Relaxed surfaces of AlSnTa6 (Pm-3)

Miller indices refer to the conventional cell with roughly a = 5.2 Å. A slab's termination, or an adsorbate's site, needn't be the most stable one. Unless it was free, the lattice is the bulk crystal's, which may come from another functional.

A (111) slab (8 Al, 8 Sn and 48 Ta atoms), relaxed in PBEsol:
64
Lattice="7.3663 0 0 0 12.7588 0 0 0 26.9292" pbc="T T F"
Al 0 12.757 7.817
Ta 3.055 0.638 8.347
Ta 5.286 2.322 8.371
Ta 2.697 3.351 8.368
Ta 6.796 7.035 8.4
Ta 1.555 8.767 8.371
Ta 6.376 9.803 8.378
Sn 7.364 4.249 8.855
Sn 3.681 10.641 8.897
Ta 5.476 0.121 9.767
Ta 1.061 1.564 9.77
Ta 4.485 4.671 9.768
Ta 1.818 6.556 9.758
Ta 4.759 7.933 9.776
Ta 0.825 11.063 9.779
Al 3.684 2.113 10.636
Al 7.366 8.521 10.652
Ta 1.888 4.232 11.13
Ta 6.452 5.907 11.128
Ta 6.398 2.655 11.157
Ta 2.716 9.013 11.153
Ta 5.545 10.597 11.182
Ta 2.774 12.269 11.189
Sn 7.362 0.001 12
Sn 3.685 6.38 12.001
Ta 4.592 0.458 12.734
Ta 1.796 2.166 12.723
Ta 4.665 3.747 12.714
Ta 0.916 6.855 12.721
Ta 5.471 8.546 12.73
Ta 0.981 10.124 12.744
Al 0.003 4.259 13.453
Al 3.68 10.627 13.476
Ta 6.458 1.668 14.195
Ta 2.702 4.761 14.185
Ta 5.579 6.34 14.199
Ta 2.767 8.031 14.208
Ta 6.384 11.138 14.215
Ta 1.887 12.72 14.207
Sn 3.687 2.126 14.93
Sn 7.364 8.505 14.928
Ta 0.909 2.616 15.74
Ta 5.505 4.288 15.747
Ta 0.967 5.872 15.776
Ta 4.597 8.979 15.802
Ta 1.795 10.653 15.799
Ta 4.651 12.231 15.772
Al -0.001 0.013 16.293
Al 3.684 6.364 16.277
Ta 2.623 0.562 17.159
Ta 5.574 2.005 17.162
Ta 2.858 3.822 17.15
Ta 6.29 6.953 17.154
Ta 1.865 8.33 17.171
Ta 6.564 10.214 17.161
Sn 0.003 4.244 18.032
Sn 3.685 10.636 18.074
Ta 4.253 7.85 18.53
Ta 0.628 1.489 18.582
Ta 4.673 5.083 18.552
Ta 2.128 6.118 18.559
Ta 0.987 11.534 18.561
Ta 5.763 12.563 18.558
Al 3.683 2.128 19.112

A (111) slab (4 Al, 4 Sn and 24 Ta atoms), relaxed in PBEsol with the first 12 atoms held:
32
Lattice="7.3663 0 0 3.6832 6.3794 0 0 0 26.1655" pbc="T T F"
Ta 4.589 0.523 11.221
Ta 1.842 2.143 11.221
Ta 4.618 3.713 11.221
Sn 0 0 11.961
Ta 6.431 2.666 12.701
Ta 9.208 4.236 12.701
Ta 6.46 5.856 12.701
Al 3.683 2.126 13.465
Ta 5.525 0.017 14.228
Ta 0.935 1.587 14.228
Ta 4.589 4.776 14.228
Sn 7.366 4.253 14.968
Al 0 0 7.815
Ta 8.346 2.97 8.344
Ta 5.766 4.046 8.344
Ta 7.987 5.743 8.344
Sn 3.683 2.126 8.912
Ta 6.534 1.707 9.76
Ta 9.988 4.805 9.76
Ta 5.578 6.247 9.76
Al 7.366 4.253 10.604
Ta 2.707 0.519 15.816
Ta 5.563 2.085 15.816
Ta 2.779 3.775 15.816
Al 0 0 16.312
Ta 8.161 2.551 17.185
Ta 5.495 4.415 17.185
Ta 8.443 5.792 17.185
Sn 3.683 2.126 18.111
Ta 1.571 0.253 18.555
Ta 6.362 1.234 18.555
Ta 3.117 4.893 18.555

A (100) slab (3 Al, 3 Sn and 18 Ta atoms), relaxed in PBEsol with the first 8 atoms held:
24
Lattice="5.2088 0 0 0 5.2088 0 0 0 29.2037" pbc="T T F"
Ta 0 2.604 12.659
Al 0 0 13.941
Ta 2.604 1.282 13.941
Ta 2.604 3.927 13.941
Ta 0 2.604 15.222
Ta 1.282 0 16.545
Ta 3.927 0 16.545
Sn 2.604 2.604 16.545
Ta 0 2.604 7.535
Al 0 0 8.755
Ta 2.604 1.325 8.784
Ta 2.604 3.884 8.784
Ta 0 2.604 9.972
Ta 1.291 0 11.341
Ta 3.918 0 11.341
Sn 2.604 2.604 11.369
Ta 0 2.604 17.86
Al 0 0 19.027
Ta 2.604 1.282 19.169
Ta 2.604 3.926 19.169
Ta 0 2.604 20.586
Ta 1.302 0 21.445
Ta 3.907 0 21.445
Sn 2.604 2.604 21.946

A (211) slab (5 Al, 5 Sn and 30 Ta atoms), relaxed in PBEsol:
40
Lattice="7.3663 0 0 0 9.0219 0 0 0 24.4858" pbc="T T F"
Ta 1.067 2.535 7.738
Ta 6.279 6.96 7.722
Sn 3.744 1.367 7.817
Ta 5.776 3.505 8.045
Al 3.652 5.878 8.126
Ta 1.73 7.975 8.083
Ta 6.644 0.796 8.637
Ta 0.729 5.238 8.644
Ta 2.688 3.719 9.635
Ta 4.621 8.225 9.571
Ta 1.816 0.751 10.013
Ta 5.555 5.193 10.04
Al 0.02 2.988 10.251
Sn 7.33 7.501 10.261
Ta 4.677 2.258 10.562
Ta 2.725 6.818 10.631
Ta 6.395 0.745 11.697
Ta 0.936 5.22 11.713
Al 3.683 0 12.243
Ta 1.936 2.233 12.208
Sn 3.683 4.511 12.243
Ta 5.43 6.789 12.278
Ta 6.431 3.802 12.773
Ta 0.972 8.277 12.789
Ta 4.641 2.204 13.855
Ta 2.69 6.763 13.924
Sn 0.036 1.521 14.225
Al 7.346 6.034 14.235
Ta 1.811 3.829 14.446
Ta 5.55 8.271 14.472
Ta 2.745 0.797 14.915
Ta 4.678 5.303 14.851
Ta 6.637 3.784 15.842
Ta 0.722 8.226 15.849
Ta 5.636 1.047 16.402
Al 3.714 3.144 16.36
Ta 1.59 5.517 16.441
Ta 6.3 6.487 16.748
Sn 3.623 7.655 16.669
Ta 1.088 2.062 16.764

A (210) slab (10 Al, 10 Sn and 60 Ta atoms), relaxed in PBEsol:
80
Lattice="5.2088 0 0 0 23.2944 0 0 0 26.5472" pbc="T T F"
Al 0 23.091 7.685
Sn 2.604 3.381 8.327
Sn 2.604 15.079 8.274
Ta 0 4.845 8.376
Ta 0 16.528 8.357
Ta 2.604 0.333 8.595
Ta 2.604 11.906 8.611
Ta 2.604 6.366 8.707
Ta 2.604 18.056 8.696
Ta 1.35 9.209 8.816
Ta 3.859 9.209 8.816
Ta 1.331 20.886 8.816
Ta 3.877 20.886 8.816
Ta 0 2.287 9.14
Ta 0 14.075 9.27
Al 0 6.996 9.996
Al 0 18.651 10
Ta 0 11.573 10.081
Ta 0 0.026 10.409
Ta 2.604 1.733 10.845
Ta 1.289 4.606 10.85
Ta 3.92 4.606 10.85
Ta 2.604 13.385 10.756
Ta 1.284 16.24 10.847
Ta 3.924 16.24 10.847
Ta 2.604 7.574 10.957
Sn 2.604 10.493 11.041
Ta 2.604 19.227 10.979
Sn 2.604 22.134 11.052
Ta 0 9.301 11.6
Ta 0 20.93 11.623
Al 0 13.904 12.045
Al 0 2.317 12.069
Ta 0 7.018 12.797
Ta 0 18.67 12.815
Ta 2.604 14.564 13.132
Ta 2.604 2.913 13.17
Ta 1.28 0.032 13.272
Ta 3.929 0.032 13.272
Sn 2.604 5.824 13.274
Ta 1.28 11.615 13.275
Ta 3.929 11.615 13.275
Sn 2.604 17.471 13.274
Ta 2.604 8.734 13.377
Ta 2.604 20.378 13.416
Ta 0 16.271 13.732
Ta 0 4.629 13.75
Al 0 9.33 14.478
Al 0 21.037 14.503
Ta 0 2.346 14.947
Ta 0 14.011 14.925
Sn 2.604 1.154 15.507
Sn 2.604 12.807 15.495
Ta 2.604 4.073 15.59
Ta 2.604 15.715 15.568
Ta 1.289 7.041 15.698
Ta 3.92 7.041 15.698
Ta 2.604 9.914 15.702
Ta 1.284 18.702 15.7
Ta 3.924 18.702 15.7
Ta 2.604 21.556 15.791
Ta 0 11.622 16.139
Ta 0 0.074 16.466
Al 0 16.29 16.547
Al 0 4.651 16.551
Ta 0 20.867 17.277
Ta 0 9.36 17.407
Ta 1.35 2.438 17.731
Ta 3.859 2.438 17.731
Ta 1.331 14.056 17.731
Ta 3.877 14.056 17.731
Ta 2.604 5.281 17.84
Ta 2.604 16.885 17.851
Ta 2.604 23.036 17.936
Ta 2.604 11.314 17.953
Ta 0 6.802 18.171
Sn 2.604 8.266 18.22
Ta 0 18.413 18.19
Sn 2.604 19.863 18.274
Al 0 11.851 18.862

A (221) slab (12 Al, 12 Sn and 72 Ta atoms), relaxed in PBEsol:
96
Lattice="11.6472 0 0 -4.6589 13.9766 0 0 0 25.3176" pbc="T T F"
Sn 1.199 0.414 7.416
Ta 8.143 6.038 7.735
Ta 5.725 12.947 7.707
Ta 8.103 0.448 8.135
Ta 5.804 7.442 8.145
Ta 5.748 4.722 8.397
Ta 3.324 11.675 8.411
Ta -0.258 4.554 8.523
Al 2.476 4.755 8.54
Ta -2.675 11.635 8.479
Al 0.081 11.757 8.558
Ta 10.389 1.499 8.909
Ta 8.044 8.523 8.958
Sn 5.818 1.919 9.103
Sn 3.45 8.862 9.098
Ta 3.395 0.38 9.222
Ta 8.268 3.856 9.189
Ta 0.959 7.329 9.22
Ta 5.88 10.816 9.233
Ta 1.186 2.349 9.627
Ta -1.174 9.361 9.674
Ta -1.707 6.24 9.951
Ta -4.091 13.171 10.024
Ta 4.273 6.148 10.077
Ta 1.9 13.146 10.07
Al 7.099 6.227 10.257
Al 4.721 13.21 10.251
Ta 1.142 10.013 10.536
Ta 3.509 3.041 10.559
Ta 8.195 1.72 10.875
Ta 1.124 5.367 10.887
Ta 5.854 8.689 10.866
Ta -1.242 12.347 10.903
Sn -1.135 3.514 11.006
Sn -3.483 10.505 11.015
Ta 5.879 3.913 11.291
Ta 3.512 10.88 11.298
Al 2.333 0.794 11.841
Ta 5.2 0.764 11.777
Ta 11.141 0.796 11.807
Ta 2.86 7.742 11.778
Ta 8.822 7.795 11.795
Al 0.006 7.783 11.856
Ta 8.156 4.589 12.249
Ta 5.805 11.575 12.244
Ta 1.235 3.277 12.631
Ta -1.115 10.268 12.624
Sn 3.506 5.047 12.664
Ta 5.774 6.815 12.694
Sn 1.153 12.035 12.654
Ta 3.424 13.806 12.686
Ta -1.146 5.507 13.074
Ta -3.497 12.494 13.068
Ta 4.118 2.342 13.541
Al 6.985 2.312 13.476
Ta 9.824 2.31 13.51
Ta 1.799 9.341 13.539
Al 4.653 9.3 13.462
Ta 7.484 9.288 13.523
Ta 1.146 6.202 14.019
Ta -1.22 13.169 14.026
Sn 8.142 6.578 14.302
Sn 5.794 13.569 14.311
Ta 1.122 1.386 14.443
Ta 5.901 4.735 14.415
Ta 3.535 11.716 14.43
Ta -1.195 8.394 14.452
Ta 5.809 0.065 14.758
Ta 3.517 7.069 14.781
Al -0.062 3.873 15.067
Al -2.441 10.856 15.061
Ta 2.759 3.937 15.247
Ta 0.386 10.935 15.241
Ta 8.75 3.911 15.293
Ta 6.366 10.843 15.366
Ta 5.833 7.721 15.644
Ta 8.132 0.757 15.69
Ta 5.923 2.726 16.096
Ta -1.221 6.267 16.084
Ta 3.7 9.753 16.098
Ta -3.609 13.227 16.128
Sn 3.5 1.187 16.215
Sn 1.209 8.221 16.219
Ta 10.576 1.607 16.409
Ta 8.262 8.559 16.36
Al 4.578 5.325 16.76
Ta 7.334 5.447 16.838
Al 2.183 12.327 16.777
Ta 4.916 12.529 16.794
Ta 1.334 5.408 16.907
Ta -1.089 12.36 16.921
Ta 1.214 2.658 17.182
Ta -1.145 9.641 17.173
Ta -1.066 4.135 17.611
Ta -3.484 11.045 17.582
Sn 8.118 2.692 17.901

A (201) slab (10 Al, 10 Sn and 60 Ta atoms), relaxed in PBEsol:
80
Lattice="5.2088 0 0 0 23.2944 0 0 0 26.5472" pbc="T T F"
Sn 2.604 1.238 7.431
Ta 2.604 8.154 8.203
Ta 2.604 19.805 8.227
Ta 0 0.841 8.619
Al 0 9.425 8.609
Al 0 21.098 8.647
Ta 0 6.664 8.736
Ta 0 12.5 8.694
Ta 0 18.328 8.729
Ta 1.26 3.422 8.85
Ta 3.949 3.422 8.85
Ta 1.247 15.05 8.857
Ta 3.962 15.05 8.857
Ta 2.604 22.14 9.196
Ta 2.604 10.414 9.272
Sn 2.604 5.823 9.769
Sn 2.604 17.456 9.762
Ta 2.604 12.882 10.207
Ta 2.604 1.187 10.377
Ta 0 5.193 10.914
Ta 1.276 8.18 10.91
Ta 3.932 8.18 10.91
Ta 0 11.113 10.864
Ta 0 16.827 10.883
Ta 1.273 19.805 10.907
Ta 3.936 19.805 10.907
Ta 0 22.773 10.894
Al 0 2.313 11.065
Al 0 13.953 11.069
Ta 2.604 3.505 11.549
Ta 2.604 15.14 11.549
Sn 2.604 10.524 12.111
Sn 2.604 22.112 12.098
Ta 2.604 5.863 12.706
Ta 2.604 17.515 12.694
Ta 0 9.842 13.228
Ta 1.279 1.136 13.258
Ta 3.93 1.136 13.258
Ta 0 4.135 13.319
Al 0 6.988 13.274
Ta 1.279 12.841 13.289
Ta 3.93 12.841 13.289
Ta 0 15.761 13.295
Al 0 18.635 13.274
Ta 0 21.51 13.252
Ta 2.604 8.113 13.841
Ta 2.604 19.756 13.853
Sn 2.604 3.453 14.436
Sn 2.604 15.159 14.449
Ta 2.604 10.472 14.998
Ta 2.604 22.13 14.998
Al 0 0.024 15.478
Al 0 11.663 15.482
Ta 1.276 5.797 15.637
Ta 3.932 5.797 15.637
Ta 0 8.783 15.633
Ta 1.273 17.466 15.64
Ta 3.936 17.466 15.64
Ta 0 2.864 15.683
Ta 0 14.497 15.653
Ta 0 20.444 15.664
Ta 2.604 12.79 16.171
Ta 2.604 1.095 16.341
Sn 2.604 8.154 16.778
Sn 2.604 19.815 16.785
Ta 2.604 3.562 17.275
Ta 2.604 15.131 17.351
Ta 1.26 10.555 17.697
Ta 3.949 10.555 17.697
Ta 1.247 22.221 17.69
Ta 3.962 22.221 17.69
Ta 0 7.313 17.811
Ta 0 18.943 17.819
Ta 0 1.476 17.854
Al 0 4.551 17.938
Ta 0 13.135 17.928
Al 0 16.173 17.901
Ta 2.604 5.823 18.344
Ta 2.604 17.466 18.321
Sn 2.604 12.739 19.116

A (312) slab (8 Al, 8 Sn and 48 Ta atoms), relaxed in PBEsol with the first 24 atoms held:
64
Lattice="9.0219 0 0 -3.0073 11.2522 0 0 0 25.6943" pbc="T T F"
Ta 2.244 6.628 11.273
Ta 3.771 9.428 11.284
Ta 0.764 2.022 11.626
Al 0 4.822 11.637
Sn 4.511 4.822 11.637
Ta -0.764 7.623 11.648
Ta 5.251 0.217 11.991
Ta 6.778 3.017 12.002
Ta 3.771 2.194 12.676
Ta -0.764 10.646 12.665
Ta 8.258 0.389 13.04
Ta 6.778 6.041 13.018
Sn 1.504 8.841 13.029
Al 6.015 8.841 13.029
Ta 2.244 4.235 13.383
Ta 3.771 7.036 13.394
Ta -0.764 3.413 14.057
Ta 0.764 6.213 14.068
Sn 1.504 1.607 14.421
Al 6.015 1.607 14.421
Ta 5.251 4.408 14.432
Ta 3.771 10.059 14.411
Ta -0.764 8.254 14.775
Ta 0.764 11.054 14.786
Sn 1.528 3.924 7.43
Ta 6.775 1.528 7.722
Al 5.831 4.111 7.677
Ta 5.163 7.143 7.78
Ta 3.628 1.985 7.874
Ta -0.456 10.628 8.089
Ta 5.058 9.828 8.542
Ta 0.858 1.303 8.653
Sn -1.383 7.989 8.763
Ta 3.696 5.357 8.885
Al 2.856 8.075 8.911
Ta 2.257 11.018 8.94
Ta -0.758 3.41 9.176
Ta 0.675 5.998 9.205
Ta 5.196 2.563 9.876
Ta 6.811 5.454 9.973
Ta 2.273 3.597 10.25
Sn 7.541 0.806 10.33
Ta 0.753 9.341 10.282
Al 3.023 0.837 10.362
Ta 5.215 7.454 10.527
Ta -2.197 10.264 10.495
Ta -2.249 10.254 15.504
Al 2.991 5.57 15.638
Ta 5.206 7.407 15.561
Ta 2.269 8.296 15.722
Sn -1.472 5.604 15.826
Ta 8.168 1.065 16.022
Ta 3.728 2.824 15.956
Ta 0.9 3.77 16.234
Ta 6.642 2.958 16.729
Ta 5.365 0.355 16.772
Ta 2.232 0.829 17.021
Ta 0.875 6.522 17.128
Al 0.271 9.524 17.144
Ta 5.133 5.162 17.301
Ta -2.009 8.072 17.303
Sn 4.551 9.758 17.369
Ta 3.46 7.105 17.888
Ta 2.634 4.456 18.083

A (321) slab (8 Al, 8 Sn and 48 Ta atoms), relaxed in PBEsol:
64
Lattice="9.0219 0 0 3.0073 11.2522 0 0 0 25.3298" pbc="T T F"
Sn 1.277 3.248 7.531
Ta 3.522 1.43 7.674
Ta 8.063 10.159 7.791
Al 5.925 3.213 7.979
Ta 2.523 5.822 8.036
Ta 1.007 0.368 8.066
Ta 8.003 5.009 8.25
Ta 6.714 7.981 8.361
Ta 3.611 8.379 8.785
Ta 5.243 5.914 8.96
Sn 10.588 10.416 9.028
Ta 8.27 2.014 9.186
Ta 9.861 7.481 9.234
Al 5.962 10.457 9.441
Ta 5.204 0.99 9.519
Ta 3.708 3.863 9.556
Ta 9.792 4.668 10.144
Ta 2.182 1.814 10.214
Ta 8.245 9.272 10.482
Ta 6.845 3.632 10.558
Al 3.013 6.397 10.679
Sn 7.524 6.457 10.661
Ta 5.192 8.211 10.89
Ta 3.697 11.106 10.941
Ta 11.267 8.993 11.542
Ta 6.795 0.593 11.604
Sn 4.521 2.416 11.982
Al 8.982 2.438 11.999
Ta 5.243 5.243 11.968
Ta 6.839 10.844 12.048
Ta 2.23 4.179 12.282
Ta 9.795 7.051 12.308
Ta 8.249 5.005 13.022
Ta 6.792 7.877 13.048
Ta 2.183 1.212 13.282
Sn 4.501 9.639 13.348
Al 9.062 9.618 13.331
Ta 3.779 6.813 13.362
Ta 8.241 0.211 13.726
Ta 6.777 3.063 13.788
Ta 5.325 0.95 14.388
Ta 3.829 3.845 14.439
Sn 1.498 5.599 14.669
Al 6.009 5.658 14.651
Ta 0.777 2.784 14.847
Ta 11.199 8.424 14.772
Ta 6.84 10.241 15.115
Ta 8.252 7.388 15.185
Ta 5.314 8.193 15.774
Ta 3.818 11.066 15.81
Al 3.059 1.599 15.889
Ta 8.182 4.575 16.095
Ta 9.774 10.042 16.144
Sn 7.456 1.64 16.301
Ta 3.779 6.142 16.37
Ta 5.411 3.677 16.545
Ta 2.308 4.075 16.968
Ta 10.041 7.047 17.08
Ta 5.008 0.436 17.264
Ta 6.499 6.234 17.294
Al 3.097 8.843 17.351
Ta 0.959 1.897 17.539
Ta 5.5 10.626 17.655
Sn 7.745 8.808 17.799

A (312) slab (16 Al, 16 Sn and 96 Ta atoms), relaxed in PBEsol:
128
Lattice="9.0219 0 0 3.0073 22.5045 0 0 0 26.7219" pbc="T T F"
Ta 9.351 5.982 7.626
Ta 8.533 3.339 7.83
Sn 7.413 0.694 8.337
Ta 4.987 2.418 8.407
Ta 6.862 5.277 8.401
Sn 4.527 11.986 8.41
Al 2.789 0.856 8.619
Ta 2.095 3.946 8.571
Ta 9.683 9.612 8.702
Al 8.797 12.199 8.68
Ta 6.918 20.756 8.737
Ta 8.152 15.238 8.822
Ta 6.622 10.068 8.858
Ta 5.335 7.493 9.006
Ta 3.538 21.282 8.964
Ta 2.571 18.654 9.122
Ta 2.044 6.679 9.487
Ta 8.021 17.968 9.535
Ta 8.265 7.627 9.748
Ta 3.828 9.427 9.686
Ta 9.855 20.541 9.688
Sn 10.63 16.032 9.814
Sn 4.443 4.867 9.865
Ta 6.675 13.437 9.913
Ta 0.738 2.155 9.969
Al 5.853 16.15 9.97
Ta 5.25 19.093 9.998
Al 8.979 4.877 10.096
Ta 5.239 0.17 10.234
Ta 6.781 3.035 10.161
Ta 2.201 11.48 10.161
Ta 3.646 14.012 10.218
Ta 8.173 10.606 10.86
Ta 5.203 21.844 10.893
Ta 3.819 2.243 10.954
Ta 9.796 13.477 11.008
Ta 8.272 0.32 11.205
Ta 5.263 11.643 11.239
Ta 6.712 6.094 11.262
Sn 1.447 8.861 11.309
Al 6.013 8.85 11.345
Ta 3.734 17.384 11.339
Al 2.994 20.102 11.431
Sn 7.537 20.131 11.411
Ta 2.201 4.247 11.585
Ta 3.762 7.111 11.573
Ta 8.208 15.499 11.565
Ta 9.794 18.286 11.562
Ta 8.214 3.324 12.347
Ta 5.189 14.635 12.278
Ta 6.817 17.506 12.321
Ta 9.817 6.249 12.361
Ta 5.249 4.373 12.645
Ta 3.721 10.084 12.62
Sn 1.501 1.617 12.689
Al 5.996 1.582 12.694
Al 3.003 12.831 12.695
Sn 7.489 12.875 12.653
Ta 2.286 15.609 12.675
Ta 9.79 21.345 12.692
Ta 8.226 8.238 12.994
Ta 9.783 11.113 12.997
Ta 5.232 19.491 13.038
Ta 6.774 22.378 13.032
Ta 5.255 7.36 13.69
Ta 6.797 10.247 13.684
Ta 11.268 18.625 13.725
Ta 3.803 21.5 13.728
Sn 7.521 5.616 14.033
Al 3.026 5.652 14.028
Ta 2.239 8.393 14.03
Ta 9.743 14.129 14.047
Al 9.026 16.907 14.027
Ta 3.772 2.86 14.077
Sn 4.541 16.863 14.069
Ta 8.308 19.654 14.102
Ta 8.226 0.985 14.361
Ta 0.808 3.91 14.375
Ta 5.212 12.232 14.401
Ta 6.841 15.103 14.444
Ta 5.26 0.122 15.149
Ta 6.821 2.987 15.137
Ta 2.236 11.452 15.16
Ta 3.821 14.239 15.157
Sn 4.492 9.607 15.311
Al 9.035 9.636 15.291
Ta 8.295 12.354 15.383
Al 6.016 20.888 15.377
Sn 10.582 20.877 15.413
Ta 2.31 1.14 15.46
Ta 9.772 6.913 15.517
Ta 6.766 18.095 15.483
Ta 2.233 16.261 15.714
Ta 5.203 4.991 15.768
Ta 6.827 7.894 15.829
Ta 3.856 19.132 15.862
Ta 3.783 7.064 16.488
Ta 8.383 15.726 16.504
Al 9.065 2.357 16.626
Ta 2.241 4.199 16.561
Ta 9.828 18.258 16.561
Ta 6.779 10.645 16.724
Ta 8.284 5.078 16.753
Al 6.176 13.588 16.752
Ta 5.355 16.301 16.809
Sn 4.579 2.366 16.857
Sn 10.421 13.706 16.908
Ta 2.175 9.197 17.034
Ta 8.201 20.311 17.036
Ta 3.764 22.111 16.974
Ta 6.978 0.554 17.235
Ta 4.008 11.77 17.187
Ta 9.458 11.084 17.6
Ta 6.694 22.245 17.716
Ta 8.491 8.456 17.758
Ta 3.878 14.5 17.9
Ta 5.407 19.67 17.864
Ta 5.111 8.983 17.984
Al 3.233 17.539 18.042
Ta 11.368 20.126 18.02
Al 6.233 6.377 18.103
Ta 6.927 3.288 18.151
Ta 2.16 1.957 18.32
Ta 4.035 4.815 18.315
Sn 7.502 17.753 18.312
Sn 1.609 6.539 18.385
Ta 9.511 3.895 18.892
Ta 8.693 1.251 19.096
